Relaxed structures: BiTeCl on PtTeS

In the stack, the two sheets are strained by up to about 3% to share a cell.

The stack (Bi3Cl3Pt4S4Te7), relaxed in r2SCAN+rVV10:
21
Lattice="7.4351 0 0 -3.7175 6.4389 0 0 0 23.2187" pbc="T T F"
Te 1.857 1.075 6.976
Te 5.574 1.071 6.977
Te 0 4.294 6.978
Te 3.722 4.291 6.975
Pt 3.713 0.001 8.448
Pt -1.856 3.217 8.446
Pt 1.862 3.222 8.444
Pt 3.717 6.437 8.444
S 0.016 2.145 9.658
S 3.721 2.148 9.681
S -1.864 5.355 9.673
S 1.846 5.376 9.668
Cl 2.798 0.183 12.859
Cl -0.958 2.324 12.883
Cl 2.805 4.442 12.864
Bi 4.026 2.316 14.436
Bi 0.312 0.168 14.451
Bi 0.31 4.465 14.451
Te 5.27 0.166 16.193
Te 1.544 2.316 16.193
Te -2.167 4.467 16.193
